Relaxed structures from a DFT study of Cl on O's site in amorphous In-Ga-Zn oxide (In:Ga:Zn = 1:4:1)

They can include metastable forms and reference structures, such as a clean host or a free molecule. Learned potentials proposed many of the starting structures, and made any amorphous part.

A periodic cell (ClGa48In12O101Zn12, charge +1), relaxed in r2SCAN:
174
Lattice="13.0809 0 0 0 13.0809 0 0 0 13.0809" pbc="T T T"
Ga 0.575 5.771 -0.001
O 4.429 8.355 0.063
Ga 1.335 10.995 0.166
O 2.111 12.661 0.337
O 9.344 8.485 0.609
O 9.015 1.872 0.663
O 1.515 7.136 0.781
O 3.554 3.545 0.995
Ga 5.052 4.604 1.019
O 0.084 1.704 1.086
O 4.629 11.234 1.144
O 9.312 5.157 1.347
O 11.907 8.574 1.321
O 7.892 12.75 1.258
O 6.584 3.781 1.412
Zn 6.533 11.35 1.4
O 12.48 5.852 1.507
Ga 11.338 12.139 1.496
In 6.747 1.633 1.556
O 1.873 9.954 1.649
O 0.04 11.815 1.644
Ga 4.99 7.894 1.709
Ga 1.244 0.339 1.812
O 6.797 8.202 1.794
Ga 10.963 5.071 2.148
O 4.713 6.077 2.146
Ga 0.251 7.534 2.063
Ga 10.268 9.056 2.113
Ga 9.804 1.942 2.361
Ga 3.503 10.524 2.396
O 10.369 10.832 2.369
O 2.91 1.103 2.451
Ga 2.767 2.91 2.497
O 11.134 3.234 2.47
O 10.587 0.346 2.556
Zn 7.935 4.382 2.611
O 1.101 3.677 2.659
Zn 8.955 12.096 2.834
Ga 12.797 2.523 2.896
Zn 0.515 10.369 3.041
O 4.253 8.913 3.099
O 8.265 2.46 3.173
O 5.786 0.919 3.271
Ga 7.46 8.873 3.342
O 7.197 10.71 3.257
O 0.325 0.874 3.464
O 9.246 8.45 3.507
Ga 3.658 5.713 3.605
O 1.982 6.373 3.628
O 0.249 8.442 3.655
O 3.134 11.726 3.673
Ga 4.12 0.19 3.81
O 10.92 5.821 3.863
O 3.361 3.889 4.012
O 7.815 5.647 4.03
Zn 1.382 4.522 4.425
Zn 9.325 6.773 4.47
Zn 7.047 1.787 4.622
O 12.916 11.22 4.647
O 8.48 12.68 4.591
O 5.935 3.478 4.775
O 12.708 3.468 4.896
O 6.628 8.394 4.944
Ga 7.059 11.544 4.937
Ga 12.781 13.034 4.899
O 4.744 6.257 5.044
Ga 1.173 7.514 4.976
Ga 6.48 5.18 5.094
Ga 11.897 5.133 5.232
In 4.533 8.611 5.157
O 5.437 12.203 5.317
O 11.215 0.84 5.436
O 3.736 1.175 5.354
Ga 4.435 2.837 5.642
O 0.579 5.869 5.732
O 2.639 8.211 5.82
Ga 9.438 0.533 5.878
Cl 9.995 3.573 6.181
Ga 0.231 10.424 6.246
O 7.968 1.562 6.323
O 8.979 7.43 6.279
O 0.7 0.577 6.377
O 7.737 10.494 6.385
Ga 7.602 8.655 6.518
In 12.509 2.245 6.68
O 3.468 4.094 6.726
O 0.194 8.631 6.675
Ga 5.003 0.183 6.764
Ga 4.408 5.664 6.836
O 11.477 5.973 6.828
O 6.248 5.312 6.915
O 1.77 11.182 6.869
O 4.795 9.655 6.977
O 5.324 1.976 7.191
O 9.564 12.518 7.379
O 12.065 10.933 7.525
Ga 10.142 6.91 7.606
Ga 3.427 10.719 7.554
O 0.425 3.827 7.739
Ga 0.075 5.66 7.712
Zn 1.978 8.28 7.678
Ga 1.819 12.93 7.717
Ga 8.016 11.64 7.841
O 3.695 12.515 7.808
O 6.65 12.841 7.971
Ga 6.953 1.673 8.067
O 4.04 6.868 8.091
O 6.959 8.056 8.142
O 11.653 1.102 8.175
Ga 11.214 12.375 8.172
In 2.373 3.366 8.349
Ga 9.553 3.822 8.368
Zn 12.138 9.171 8.361
O 1.514 6.576 8.549
O 7.924 3.168 8.65
O 9.262 5.653 8.641
In 7.229 6.037 8.551
O 10.391 8.402 8.609
O 1.906 1.449 8.752
In 5.044 8.668 8.927
O 2.847 9.577 8.941
O 12.231 6.176 9.315
O 8.565 10.66 9.281
O 10.841 3.468 9.588
O 1.498 12.177 9.649
Ga 3.185 6.289 9.737
O 0.331 8.99 9.796
O 3.146 4.43 9.917
O 6.285 1.759 10.012
Ga 9.408 9.128 9.963
O 11.199 12.339 10.011
In 11.351 1.435 10.165
O 6.489 5.205 10.203
Ga 0.466 7.185 10.215
O 5.424 10.121 10.285
Ga 1.516 10.389 10.309
Ga 1.697 0.772 10.501
Zn 7.126 3.388 10.497
O 4.616 7.303 10.515
In 11.198 5.146 10.785
In 7.255 10.73 10.922
O 2.036 6.816 11.13
O 8.05 8.692 11.091
O 0.092 1.548 11.157
O 10.769 9.595 11.165
Ga 6.002 0.554 11.343
O 9.714 1.345 11.379
Ga 5.729 6.264 11.488
Ga 11.479 11.287 11.455
O 4.676 12.382 11.542
O 7.632 12.672 11.525
O 2.863 1.656 11.596
O 9.897 6.426 11.743
O 8.462 4.041 11.806
O 12.553 6.663 11.84
O 0.137 10.934 11.84
In 3.14 3.66 11.932
O 2.477 9.999 11.909
In 4.581 10.377 12.233
Ga 9.719 2.869 12.374
O 11.429 3.616 12.38
O 1.097 4.149 12.431
O 4.674 5.057 12.363
Zn 2.647 8.025 12.54
In 11.043 8.019 12.523
Ga 13.065 2.663 12.634
Ga 8.956 0.114 12.718
O 7.066 6.666 12.726
Ga 8.595 5.617 12.756
O 6.785 10.149 12.918
O 10.575 12.168 12.867
Zn 3.803 0.393 12.961
O 5.556 1.398 12.968
Ga 7.619 8.491 13.033

A periodic cell (ClGa48In12O101Zn12, charge +1), relaxed in HSE06:
174
Lattice="13.0809 0 0 0 13.0809 0 0 0 13.0809" pbc="T T T"
Ga 0.554 5.777 0.007
O 4.411 8.353 0.066
Ga 1.346 11.017 0.165
O 2.122 12.676 0.347
O 9.025 1.863 0.65
O 9.333 8.48 0.6
O 1.487 7.142 0.787
O 3.537 3.541 0.993
Ga 5.035 4.593 1.022
O 0.095 1.719 1.078
O 4.638 11.212 1.133
O 11.876 8.563 1.311
O 7.894 12.752 1.255
O 6.555 3.767 1.434
O 9.305 5.157 1.355
Zn 6.542 11.341 1.387
O 12.46 5.851 1.512
Ga 11.342 12.138 1.496
In 6.742 1.626 1.558
O 1.88 9.981 1.647
O 0.043 11.829 1.639
Ga 4.979 7.888 1.706
Ga 1.245 0.354 1.811
O 6.783 8.195 1.789
O 4.7 6.072 2.142
Ga 0.212 7.54 2.05
Ga 10.245 9.059 2.102
Ga 10.951 5.067 2.163
Ga 9.803 1.939 2.344
Ga 3.516 10.527 2.392
O 10.373 10.828 2.358
O 10.582 0.346 2.542
O 2.892 1.113 2.482
Ga 2.761 2.916 2.506
O 11.131 3.23 2.47
Zn 7.922 4.378 2.611
O 1.095 3.676 2.67
Zn 8.96 12.096 2.83
Ga 12.795 2.527 2.887
Zn 0.521 10.378 3.041
O 4.256 8.911 3.099
O 8.265 2.452 3.154
O 5.787 0.925 3.266
Ga 7.442 8.87 3.334
O 7.201 10.705 3.255
O 0.305 0.879 3.454
O 9.226 8.444 3.487
Ga 3.669 5.701 3.615
O 1.999 6.357 3.649
O 0.257 8.436 3.64
O 3.179 11.722 3.676
Ga 4.127 0.201 3.816
O 10.908 5.809 3.876
O 3.359 3.888 4.016
O 7.808 5.631 4.049
Zn 1.377 4.524 4.43
Zn 9.311 6.777 4.466
Zn 7.054 1.797 4.619
O 8.504 12.655 4.598
O 12.934 11.236 4.651
O 5.93 3.477 4.801
O 12.702 3.479 4.911
O 6.613 8.408 4.942
Ga 7.075 11.537 4.935
Ga 12.79 13.046 4.901
Ga 1.181 7.508 4.956
Ga 6.476 5.173 5.112
O 4.747 6.249 5.055
Ga 11.893 5.139 5.245
In 4.523 8.613 5.152
O 5.469 12.213 5.324
O 11.223 0.835 5.449
O 3.752 1.17 5.364
Ga 4.446 2.823 5.673
O 0.56 5.886 5.731
O 2.631 8.225 5.8
Ga 9.447 0.521 5.877
Cl 10.015 3.562 6.205
Ga 0.233 10.442 6.249
O 7.985 1.554 6.314
O 8.982 7.46 6.275
O 0.706 0.595 6.376
O 7.738 10.491 6.391
Ga 7.588 8.657 6.514
In 12.51 2.249 6.679
O 0.195 8.655 6.676
Ga 5.026 0.171 6.772
O 3.483 4.081 6.751
Ga 4.408 5.659 6.844
O 11.469 5.975 6.843
O 6.243 5.317 6.929
O 1.77 11.199 6.87
O 4.772 9.644 6.973
O 5.346 1.958 7.195
O 9.575 12.515 7.383
O 12.067 10.95 7.522
Ga 10.13 6.922 7.6
Ga 3.42 10.722 7.552
O 0.427 3.833 7.731
Ga 0.066 5.663 7.721
Zn 1.973 8.279 7.664
Ga 1.836 12.945 7.707
Ga 8.032 11.636 7.84
O 3.703 12.511 7.797
O 6.671 12.836 7.97
Ga 6.97 1.66 8.068
O 4.013 6.866 8.085
O 6.928 8.048 8.126
O 11.663 1.113 8.181
Ga 11.223 12.388 8.175
Zn 12.144 9.181 8.347
In 2.359 3.379 8.355
Ga 9.551 3.834 8.377
O 1.498 6.587 8.549
O 9.234 5.66 8.609
In 7.215 6.051 8.556
O 10.402 8.396 8.622
O 1.923 1.46 8.743
O 7.943 3.142 8.654
In 5.023 8.664 8.923
O 2.842 9.582 8.934
O 12.242 6.159 9.336
O 8.559 10.657 9.284
O 10.823 3.479 9.61
O 1.512 12.189 9.648
Ga 3.17 6.294 9.737
O 0.327 9.004 9.799
O 3.112 4.438 9.924
O 6.309 1.737 10.016
Ga 9.427 9.146 9.966
O 11.217 12.346 10.012
In 11.351 1.442 10.161
O 6.499 5.199 10.196
Ga 0.46 7.2 10.216
O 5.43 10.084 10.298
Ga 1.515 10.401 10.309
Ga 1.694 0.787 10.486
Zn 7.131 3.381 10.487
O 4.627 7.274 10.494
In 11.216 5.143 10.801
In 7.251 10.711 10.919
O 0.092 1.568 11.141
O 2.031 6.841 11.122
O 8.075 8.697 11.089
O 10.779 9.602 11.176
Ga 6.028 0.536 11.345
O 9.728 1.335 11.376
Ga 5.726 6.239 11.483
Ga 11.49 11.295 11.456
O 4.702 12.366 11.536
O 7.647 12.643 11.53
O 2.857 1.67 11.582
O 8.452 4.028 11.825
O 9.908 6.403 11.756
O 12.548 6.676 11.846
O 0.148 10.956 11.84
In 3.122 3.666 11.935
O 2.478 10.014 11.907
In 4.582 10.367 12.232
Ga 9.719 2.859 12.359
O 11.426 3.609 12.374
O 1.088 4.161 12.439
O 4.676 5.034 12.361
In 11.023 8.017 12.516
Ga 13.064 2.668 12.627
Zn 2.624 8.038 12.552
Ga 8.963 0.106 12.718
O 7.071 6.661 12.704
Ga 8.596 5.607 12.759
Zn 3.808 0.393 12.919
O 6.781 10.132 12.907
O 10.583 12.168 12.868
O 5.578 1.375 12.966
Ga 7.614 8.481 13.022

A periodic cell (Ga48In12O102Zn12), relaxed in r2SCAN:
174
Lattice="13.0809 0 0 0 13.0809 0 0 0 13.0809" pbc="T T T"
O 5.488 1.44 0.003
O 4.396 8.418 0.137
Ga 1.242 10.991 0.243
O 9.156 1.902 0.439
O 2.128 12.604 0.584
O 12.778 1.82 0.691
O 9.306 8.523 0.68
O 1.436 7.15 0.778
O 3.347 3.74 1.064
Ga 4.917 4.707 1.109
O 4.666 11.28 1.215
O 7.922 12.843 1.187
O 9.307 5.098 1.338
Zn 6.57 11.429 1.386
In 6.799 1.735 1.54
O 6.466 3.868 1.466
O 12.488 5.724 1.5
O 11.868 8.436 1.483
Ga 11.32 12.137 1.47
O 12.98 11.477 1.572
O 1.907 9.927 1.702
Ga 4.958 7.941 1.783
O 6.773 8.223 1.837
Ga 9.88 1.998 2.163
Ga 10.945 5.042 2.207
O 4.543 6.179 2.211
Ga 0.323 7.285 2.244
Ga 10.252 9.08 2.179
Ga 1.904 13.051 2.333
O 3.281 1.252 2.445
Ga 12.861 2.301 2.424
Ga 3.502 10.517 2.394
O 10.287 10.873 2.362
O 10.586 0.382 2.515
O 11.214 3.212 2.518
Zn 7.843 4.503 2.615
Ga 2.842 3.007 2.659
Zn 8.908 12.168 2.8
O 8.334 2.517 2.975
Zn 0.324 10.15 2.964
O 1.089 3.409 3.067
O 0.434 0.688 3.203
O 4.306 9.033 3.175
O 6.085 0.829 3.271
O 7.215 10.789 3.26
Ga 7.414 8.938 3.373
O 3.054 11.992 3.461
O 1.741 6.312 3.565
O 9.205 8.559 3.59
Ga 3.508 5.772 3.721
O 0.137 8.348 3.748
Ga 4.411 0.261 3.78
O 10.762 5.736 3.91
O 3.727 3.934 3.994
O 7.779 5.696 4.07
Zn 9.263 6.875 4.471
Zn 7.423 1.679 4.562
Zn 0.781 4.566 4.579
O 0.07 11.202 4.627
O 8.478 12.731 4.632
Ga 0.045 13.038 4.871
O 6.623 8.579 5.018
Ga 7.076 11.522 4.983
O 6.381 3.298 5.056
O 4.413 6.533 5.128
Ga 1.118 7.507 5.107
O 3.935 1.293 5.246
In 4.497 8.659 5.247
O 12.255 3.532 5.276
O 5.412 12.192 5.259
O 11.522 0.659 5.483
Ga 7.433 4.714 5.546
Ga 10.924 4.738 5.456
Ga 4.646 2.959 5.584
O 2.491 8.602 5.738
Ga 9.774 0.337 5.773
O 1.008 5.865 5.977
O 1.082 0.822 6.142
O 8.724 1.787 6.099
O 9.211 4.413 6.219
Ga 0.23 10.271 6.197
O 8.989 7.426 6.372
O 7.827 10.566 6.437
Ga 4.836 0.232 6.649
Ga 7.643 8.7 6.574
O 0.185 8.483 6.698
O 3.77 4.128 6.769
Ga 4.621 5.761 6.781
O 11.511 5.928 6.754
In 12.589 2.165 6.864
O 6.463 5.473 6.921
O 4.725 9.745 7.043
O 1.529 11.198 7.096
O 5.293 1.902 7.288
O 11.819 10.579 7.28
Ga 9.233 2.959 7.438
O 9.761 12.581 7.436
Ga 0.161 5.567 7.628
Ga 3.278 10.744 7.606
Ga 10.193 6.791 7.654
Zn 2.076 8.201 7.654
O 3.585 12.531 7.687
O 0.606 3.765 7.821
Ga 1.618 13.013 7.775
Ga 8.197 11.701 7.893
O 6.806 12.868 7.971
O 4.08 6.911 8.072
Ga 11.421 12.082 8.123
O 12.612 0.42 8.2
O 10.869 2.588 8.184
O 6.972 8.153 8.206
In 2.585 3.369 8.301
Zn 12.165 8.989 8.347
Ga 6.632 1.553 8.481
O 7.849 2.951 8.611
In 7.414 6.159 8.629
O 1.567 6.598 8.642
O 10.412 8.278 8.728
O 2.124 1.467 8.789
O 9.4 5.638 8.888
In 5.014 8.715 8.958
O 2.821 9.56 8.991
O 12.3 6.107 9.227
O 8.613 10.65 9.32
Ga 3.182 6.3 9.749
O 1.601 12.183 9.746
In 11.367 1.263 9.812
O 0.301 8.992 9.837
O 3.225 4.442 9.943
O 11.112 12.186 9.936
Ga 9.431 9.1 10.024
O 6.096 1.855 10.242
O 6.446 5.283 10.15
Ga 0.478 7.168 10.208
O 5.386 10.175 10.336
Zn 7.103 3.5 10.427
Ga 1.502 10.394 10.359
Ga 1.719 0.812 10.489
In 10.86 5.409 10.486
O 4.571 7.345 10.561
O 0.042 1.608 10.877
In 7.247 10.725 10.918
O 9.729 1.321 11.085
O 8.017 8.699 11.11
O 2.009 6.77 11.215
O 10.741 9.583 11.265
Ga 5.938 0.554 11.52
Ga 5.694 6.277 11.503
Ga 11.475 11.269 11.457
O 7.584 12.713 11.497
O 4.578 12.434 11.639
O 2.732 1.703 11.734
O 11.327 3.691 11.681
O 8.438 4.09 11.726
O 9.812 6.527 11.833
O 12.46 6.736 11.765
O 0.145 10.991 11.82
In 3.07 3.73 11.966
O 2.445 10.009 11.976
Ga 9.722 2.854 12.055
Ga 12.937 2.781 12.277
O 1.016 4.217 12.328
In 4.546 10.413 12.292
O 4.672 5.058 12.399
Ga 8.99 0.147 12.609
Zn 2.621 8.042 12.589
In 11.046 8.034 12.647
Ga 8.559 5.609 12.794
O 7.031 6.676 12.753
O 10.562 12.203 12.821
O 6.786 10.186 12.933
Zn 3.696 0.483 13.036
Ga 0.515 5.855 12.955
Ga 7.603 8.507 13.061

A periodic cell (Ga48In12O102Zn12), relaxed in HSE06:
174
Lattice="13.0809 0 0 0 13.0809 0 0 0 13.0809" pbc="T T T"
O 5.498 1.409 0.009
O 4.37 8.424 0.149
Ga 1.24 11.022 0.244
O 9.189 1.887 0.421
O 2.126 12.628 0.606
O 12.768 1.855 0.668
O 9.294 8.516 0.67
O 1.408 7.153 0.79
O 3.334 3.735 1.073
Ga 4.901 4.7 1.12
O 4.672 11.266 1.197
O 7.919 12.849 1.181
O 9.302 5.095 1.348
Zn 6.577 11.418 1.369
O 6.435 3.848 1.494
O 12.472 5.714 1.509
O 11.831 8.405 1.483
O 12.944 11.433 1.539
Ga 11.301 12.112 1.457
In 6.779 1.724 1.551
O 1.917 9.964 1.702
Ga 4.947 7.938 1.783
O 6.758 8.217 1.832
Ga 9.885 1.982 2.146
Ga 10.935 5.023 2.223
O 4.531 6.177 2.216
Ga 0.279 7.288 2.237
Ga 10.227 9.069 2.172
O 10.262 10.858 2.345
Ga 12.869 2.297 2.403
Ga 3.519 10.522 2.387
Ga 1.953 13.074 2.355
O 10.587 0.367 2.497
O 3.301 1.274 2.494
O 11.214 3.195 2.519
Zn 7.835 4.489 2.617
Ga 2.842 3.021 2.68
Zn 8.902 12.168 2.793
O 8.335 2.499 2.949
Zn 0.34 10.161 2.963
O 1.085 3.394 3.078
O 0.444 0.678 3.181
O 4.308 9.035 3.177
O 6.096 0.829 3.283
O 7.205 10.782 3.26
Ga 7.395 8.934 3.368
O 3.094 11.999 3.458
O 1.743 6.296 3.585
O 9.182 8.544 3.575
Ga 3.509 5.772 3.737
O 0.145 8.347 3.735
Ga 4.431 0.27 3.81
O 10.752 5.719 3.923
O 3.722 3.94 4.016
O 7.781 5.675 4.082
Zn 9.253 6.871 4.472
Zn 7.434 1.692 4.558
Zn 0.769 4.57 4.583
O 0.089 11.214 4.622
O 8.495 12.706 4.631
Ga 0.047 13.049 4.857
O 6.61 8.583 5.015
Ga 7.087 11.516 4.98
O 6.384 3.3 5.078
O 4.414 6.533 5.144
Ga 1.119 7.506 5.098
In 4.489 8.653 5.244
O 3.953 1.291 5.275
O 12.246 3.542 5.303
O 5.438 12.205 5.274
O 11.529 0.654 5.476
Ga 10.917 4.744 5.481
Ga 4.658 2.954 5.617
Ga 7.433 4.715 5.565
O 2.494 8.589 5.728
Ga 9.786 0.321 5.761
O 0.977 5.879 5.984
O 1.074 0.829 6.136
O 8.744 1.774 6.08
O 9.207 4.401 6.235
Ga 0.249 10.288 6.191
O 8.977 7.436 6.375
O 7.82 10.559 6.439
Ga 7.625 8.698 6.572
Ga 4.861 0.229 6.668
O 0.195 8.505 6.686
O 3.784 4.121 6.8
Ga 4.621 5.761 6.794
O 11.492 5.937 6.775
In 12.592 2.166 6.865
O 6.462 5.472 6.938
O 4.71 9.728 7.041
O 1.556 11.214 7.071
O 5.325 1.893 7.296
O 11.85 10.602 7.275
Ga 9.237 2.932 7.428
O 9.768 12.562 7.419
Ga 0.149 5.579 7.637
Zn 2.077 8.2 7.648
Ga 3.286 10.749 7.61
Ga 10.178 6.817 7.66
O 3.601 12.531 7.691
O 0.598 3.777 7.822
Ga 1.641 13.023 7.755
Ga 8.204 11.694 7.888
O 6.82 12.86 7.982
O 4.064 6.907 8.078
Ga 11.431 12.096 8.114
O 12.612 0.433 8.195
O 10.87 2.569 8.174
O 6.946 8.143 8.196
In 2.562 3.396 8.314
Zn 12.177 9.004 8.331
Ga 6.646 1.536 8.498
O 7.873 2.918 8.616
In 7.403 6.169 8.637
O 1.555 6.607 8.65
O 10.418 8.308 8.717
O 2.132 1.485 8.765
O 9.386 5.687 8.908
In 5 8.707 8.959
O 2.819 9.569 8.986
O 12.297 6.12 9.241
O 8.606 10.656 9.325
O 1.61 12.2 9.73
In 11.371 1.262 9.802
Ga 3.166 6.309 9.761
O 0.305 9.01 9.834
O 11.127 12.19 9.925
O 3.195 4.452 9.957
Ga 9.452 9.126 10.023
O 6.457 5.271 10.148
Ga 0.473 7.191 10.213
O 6.12 1.837 10.255
O 5.391 10.141 10.347
Zn 7.121 3.492 10.419
Ga 1.503 10.415 10.359
Ga 1.711 0.833 10.458
In 10.858 5.425 10.481
O 4.584 7.32 10.552
O 0.041 1.633 10.854
In 7.242 10.709 10.915
O 9.74 1.319 11.07
O 8.046 8.709 11.107
O 2.003 6.802 11.215
O 10.76 9.588 11.272
Ga 11.488 11.278 11.448
Ga 5.957 0.537 11.526
Ga 5.691 6.246 11.499
O 7.593 12.689 11.502
O 11.319 3.699 11.649
O 4.598 12.416 11.627
O 2.731 1.714 11.706
O 8.434 4.074 11.747
O 12.458 6.756 11.773
O 0.16 11.032 11.805
O 9.825 6.506 11.851
Ga 9.73 2.847 12.038
In 3.055 3.733 11.975
O 2.441 10.032 11.978
Ga 12.93 2.803 12.252
O 1.01 4.234 12.329
In 4.543 10.401 12.288
O 4.669 5.038 12.406
Ga 8.995 0.144 12.604
In 11.029 8.034 12.645
Zn 2.591 8.063 12.611
O 7.038 6.668 12.733
Ga 8.562 5.598 12.8
O 10.558 12.195 12.808
O 6.78 10.168 12.92
Zn 3.689 0.47 12.986
Ga 0.493 5.862 12.963
Ga 7.599 8.497 13.047

A periodic cell (ClGa48In12O101Zn12, charge -1), relaxed in r2SCAN:
174
Lattice="13.0809 0 0 0 13.0809 0 0 0 13.0809" pbc="T T T"
O 4.392 8.426 0.068
Ga 1.328 11.023 0.215
O 2.125 12.688 0.392
O 8.981 1.883 0.625
O 9.334 8.46 0.632
O 1.467 7.192 0.738
O 3.458 3.667 1.029
Ga 4.992 4.68 1.032
O 4.635 11.302 1.116
O 0.123 1.785 1.156
O 9.287 5.152 1.293
O 7.9 12.731 1.286
O 6.498 3.817 1.429
O 12.511 5.818 1.43
O 11.901 8.468 1.364
Zn 6.541 11.334 1.407
In 6.749 1.672 1.533
Ga 11.341 12.118 1.553
Ga 4.954 7.95 1.707
O 1.886 9.996 1.696
O 0.05 11.85 1.69
O 6.77 8.194 1.771
Ga 1.251 0.397 1.857
Ga 10.972 5.059 2.019
O 4.571 6.158 2.129
Ga 10.287 9.012 2.144
Ga 0.326 7.436 2.184
Ga 9.77 1.95 2.311
Ga 3.517 10.6 2.393
O 10.411 10.792 2.437
O 2.891 1.227 2.491
O 11.086 3.239 2.495
O 10.546 0.352 2.55
Ga 2.695 3.037 2.56
Zn 7.899 4.437 2.565
O 1.014 3.747 2.82
Zn 8.957 12.048 2.846
Ga 12.743 2.543 2.977
O 8.213 2.483 3.095
O 4.298 9.01 3.107
Zn 0.502 10.396 3.098
O 5.804 0.944 3.261
Ga 7.433 8.823 3.342
O 7.186 10.672 3.263
O 0.302 0.897 3.498
O 1.775 6.543 3.502
O 9.221 8.455 3.527
Ga 3.45 5.83 3.571
O 3.144 11.83 3.642
O 7.537 5.912 3.75
O 10.884 5.884 3.694
O 0.157 8.515 3.702
Ga 4.115 0.293 3.776
O 3.285 4.032 4.042
Zn 9.229 6.714 4.386
Zn 7.057 1.849 4.6
Zn 1.178 4.598 4.576
O 8.557 12.546 4.644
O 5.92 3.534 4.734
O 13.008 11.314 4.73
Ga 6.35 5.301 4.929
Ga 12.884 0.06 5.031
O 12.515 3.484 4.952
O 4.588 6.355 5.002
O 6.63 8.408 4.989
Ga 7.094 11.467 4.973
Ga 11.289 4.82 5.132
Ga 1.112 7.62 5.055
In 4.546 8.715 5.187
O 5.485 12.159 5.337
O 3.8 1.209 5.363
O 11.232 0.831 5.527
Cl 9.191 4.131 5.524
Ga 4.505 2.858 5.707
O 2.602 8.486 5.746
Ga 9.474 0.472 5.889
O 1.075 5.958 5.939
O 8.036 1.553 6.25
O 9.028 7.3 6.268
Ga 0.245 10.432 6.3
O 0.76 0.812 6.425
O 7.799 10.416 6.424
Ga 7.688 8.558 6.547
O 11.597 5.939 6.571
O 0.217 8.617 6.689
Ga 5.055 0.158 6.766
O 3.569 4.078 6.805
O 6.219 5.423 6.77
Ga 4.37 5.722 6.804
In 12.187 2.329 6.936
O 1.714 11.254 7.01
O 4.792 9.691 7.064
O 5.44 1.953 7.163
O 11.959 10.805 7.497
O 9.59 12.577 7.488
Ga 0.161 5.658 7.577
Ga 10.295 6.774 7.558
Zn 2.093 8.243 7.658
Ga 3.405 10.754 7.669
Ga 1.796 13.038 7.748
O 0.459 3.841 7.798
O 3.702 12.558 7.803
Ga 8.069 11.594 7.855
O 6.723 12.824 7.941
Ga 7.08 1.661 8.014
O 3.965 6.951 8.034
Ga 9.94 3.465 8.149
O 7.054 7.875 8.144
In 7.486 5.751 8.337
Ga 11.232 12.243 8.272
O 12.082 0.783 8.392
In 2.372 3.381 8.368
Zn 12.116 9.079 8.368
O 8.112 3.166 8.514
O 9.525 5.419 8.557
O 1.522 6.609 8.626
O 10.348 8.318 8.559
O 2.024 1.464 8.867
In 5.181 8.587 8.91
O 2.812 9.581 8.998
O 12.183 6.238 9.133
O 8.577 10.574 9.278
O 1.513 12.187 9.744
Ga 3.159 6.317 9.753
O 0.28 9.01 9.833
O 10.786 3.291 9.869
O 3.161 4.459 9.932
O 6.433 1.73 9.965
Ga 9.397 9.012 9.957
O 6.595 5.168 10.055
O 11.081 12.171 10.102
Ga 0.445 7.187 10.159
In 11.43 1.265 10.26
O 5.452 10.089 10.258
Ga 1.505 10.385 10.325
Zn 7.301 3.364 10.374
O 4.649 7.247 10.487
Ga 1.734 0.77 10.586
In 11.125 5.159 10.618
In 7.282 10.7 10.927
O 8.028 8.66 11.101
O 2.01 6.847 11.161
O 10.751 9.464 11.185
Ga 6.049 0.559 11.312
O 0.132 1.508 11.289
O 9.781 1.236 11.449
Ga 5.802 6.156 11.365
Ga 11.434 11.15 11.54
O 4.706 12.393 11.494
O 7.647 12.636 11.545
O 2.923 1.66 11.653
O 9.869 6.412 11.683
O 12.511 6.597 11.722
O 8.458 3.984 11.805
In 3.14 3.672 11.939
O 2.475 10.053 11.932
O 0.101 10.883 11.928
In 4.591 10.394 12.204
Ga 9.775 2.841 12.307
O 4.733 5.012 12.321
O 1.105 4.168 12.404
O 11.42 3.666 12.523
Zn 2.616 8.084 12.545
In 11.048 7.925 12.577
Ga 13.041 2.72 12.689
Ga 8.585 5.579 12.703
O 7.056 6.625 12.678
Ga 8.962 0.075 12.76
O 5.586 1.382 12.945
O 6.785 10.13 12.921
O 10.545 12.066 12.941
Zn 3.841 0.363 12.962
Ga 0.583 5.819 12.989
Ga 7.611 8.454 13.032
